Relaxed surfaces of TiAlRu2 (Fm-3m)

Miller indices refer to the conventional cell with roughly a = 6.0 Å. A slab's termination, or an adsorbate's site, needn't be the most stable one. Unless it was free, the lattice is the bulk crystal's, which may come from another functional.

A (110) slab (7 Al, 14 Ru and 7 Ti atoms), relaxed in r2SCAN:
28
Lattice="4.2799 0 0 0 6.0527 0 0 0 27.5397" pbc="T T F"
Ru 2.14 1.564 7.391
Al 0 3.026 7.363
Ru 2.14 4.489 7.391
Ti 0 0 7.483
Al 2.14 0 9.496
Ru 0 1.504 9.482
Ti 2.14 3.026 9.494
Ru 0 4.549 9.482
Ti 0 0 11.647
Ru 2.14 1.516 11.616
Al 0 3.026 11.649
Ru 2.14 4.537 11.616
Al 2.14 0 13.77
Ru 0 1.509 13.77
Ti 2.14 3.026 13.77
Ru 0 4.544 13.77
Ti 0 0 15.892
Ru 2.14 1.516 15.923
Al 0 3.026 15.891
Ru 2.14 4.537 15.923
Al 2.14 0 18.043
Ti 2.14 3.026 18.046
Ru 0 1.504 18.058
Ru 0 4.549 18.058
Ti 0 0 20.057
Ru 2.14 1.564 20.148
Ru 2.14 4.489 20.148
Al 0 3.026 20.177

A (210) slab (16 Al, 32 Ru and 16 Ti atoms), relaxed in r2SCAN:
64
Lattice="6.0527 0 0 0 13.5342 0 0 0 25.5274" pbc="T T F"
Ru 1.513 6.12 7.575
Ru 4.539 6.12 7.575
Al 3.026 4.117 8.074
Al 0 10.682 8.129
Ti 0 4.16 8.17
Ti 3.026 10.561 8.184
Ru 1.458 8.716 8.686
Ru 4.594 8.716 8.686
Ru 1.579 2.061 8.759
Ru 4.474 2.061 8.759
Ti 0 0.115 9.414
Ti 3.026 6.714 9.447
Al 3.026 13.527 9.376
Al 0 6.718 9.499
Ru 1.524 11.511 9.949
Ru 4.529 11.511 9.949
Ru 1.507 4.704 10.113
Ru 4.546 4.704 10.113
Ti 0 9.457 10.723
Al 3.026 9.455 10.727
Al 0 2.685 10.775
Ti 3.026 2.69 10.768
Ru 1.504 0.655 11.397
Ru 4.548 0.655 11.397
Ru 1.525 7.438 11.424
Ru 4.528 7.438 11.424
Ti 0 5.395 12.115
Al 3.026 5.398 12.137
Al 0 12.17 12.058
Ti 3.026 12.192 12.071
Ru 1.51 10.165 12.725
Ru 4.543 10.165 12.725
Ru 1.517 3.369 12.802
Ru 4.536 3.369 12.802
Al 0 8.137 13.391
Ti 3.026 8.139 13.412
Ti 0 1.342 13.456
Al 3.026 1.364 13.47
Ru 1.502 6.096 14.104
Ru 4.551 6.096 14.104
Ru 1.522 12.879 14.131
Ru 4.531 12.879 14.131
Al 0 4.079 14.8
Ti 3.026 4.078 14.805
Ti 0 10.844 14.759
Al 3.026 10.849 14.753
Ru 1.52 8.831 15.415
Ru 4.533 8.831 15.415
Ru 1.502 2.023 15.578
Ru 4.55 2.023 15.578
Al 3.026 6.816 16.028
Ti 0 6.82 16.08
Ti 3.026 13.419 16.113
Al 0 0.007 16.152
Ru 1.568 4.819 16.841
Ru 4.485 4.819 16.841
Ru 1.447 11.473 16.768
Ru 4.605 11.473 16.768
Ti 0 2.973 17.343
Al 3.026 2.853 17.398
Ti 3.026 9.374 17.358
Al 0 9.418 17.453
Ru 1.513 7.414 17.952
Ru 4.54 7.414 17.952

A (111) slab (8 Al, 16 Ru and 8 Ti atoms), relaxed in r2SCAN with the first 14 atoms held:
32
Lattice="4.2799 0 0 0 7.413 0 0 0 28.6781" pbc="T T F"
Ti 0 2.471 11.718
Ti 2.14 6.177 11.718
Ru 2.14 1.235 12.592
Ru 0 4.942 12.592
Al 0 0 13.465
Al 2.14 3.706 13.465
Ru 0 2.471 14.339
Ru 2.14 6.177 14.339
Ti 2.14 1.235 15.213
Ti 0 4.942 15.213
Ru 0 0 16.086
Ru 2.14 3.706 16.086
Al 0 2.471 16.96
Al 2.14 6.177 16.96
Ru 0 4.892 7.518
Ti 2.14 3.786 8.353
Ti 0 7.387 8.373
Ru 0 2.481 9.085
Ru 2.14 6.191 9.055
Al 2.14 1.244 9.966
Al 0 4.952 10.028
Ru 0 0.009 10.783
Ru 2.14 3.698 10.81
Ru 2.14 1.227 17.814
Ru 0 4.952 17.813
Ti 2.14 3.683 18.61
Ti 0 0.041 18.717
Ru 2.14 6.13 19.632
Ru 0 2.505 19.652
Al 2.14 1.196 20.321
Al 0 4.994 20.408
Ru 2.14 3.73 20.977

A (311) slab (14 Al, 28 Ru and 14 Ti atoms), relaxed in r2SCAN with the first 22 atoms held:
56
Lattice="7.413 0 0 2.471 8.1954 0 0 0 27.4747" pbc="T T F"
Ti 0 0 11.456
Ti 1.235 4.098 11.456
Ru 4.942 0.745 11.912
Ru 6.177 4.843 11.912
Al 2.471 1.49 12.369
Al 3.706 5.588 12.369
Ru 7.413 2.235 12.825
Ru 8.648 6.333 12.825
Ti 4.942 2.98 13.281
Ti 6.177 7.078 13.281
Ru 2.471 3.725 13.737
Ru 3.706 7.823 13.737
Al 6.177 0.373 14.194
Al 7.413 4.47 14.194
Ru 3.706 1.118 14.65
Ru 4.942 5.215 14.65
Ti 1.235 1.863 15.106
Ti 2.471 5.96 15.106
Ru 6.177 2.608 15.562
Ru 7.413 6.705 15.562
Al 3.706 3.353 16.019
Al 4.942 7.45 16.019
Ru 3.829 5.547 7.584
Ti 7.276 2.282 7.992
Ti 8.749 6.298 7.975
Ru 4.971 3.068 8.34
Ru 6.134 6.994 8.345
Al 2.45 3.743 8.747
Al 3.693 7.819 8.744
Ru 6.163 0.377 9.109
Ru 7.407 4.478 9.138
Ti 3.735 1.079 9.606
Ti 4.937 5.228 9.715
Ru 1.222 1.87 9.992
Ru 2.438 5.972 10.088
Al 6.156 2.605 10.593
Al 7.39 6.721 10.582
Ru 3.686 3.337 10.988
Ru 4.927 7.475 10.995
Ru 1.267 4.113 16.487
Ru 2.482 8.167 16.494
Ti 4.954 0.721 16.912
Ti 6.208 4.848 16.905
Ru 2.469 1.491 17.37
Ru 3.685 5.595 17.448
Al 7.406 2.234 17.738
Al 8.631 6.342 17.904
Ru 4.974 2.947 18.358
Ru 6.207 7.091 18.379
Ti 2.477 3.662 18.668
Ti 3.716 7.892 18.671
Ru 6.137 0.503 19.106
Ru 7.39 4.377 19.09
Al 5.044 5.19 19.481
Al 3.625 1.135 19.58
Ru 1.119 1.896 19.906
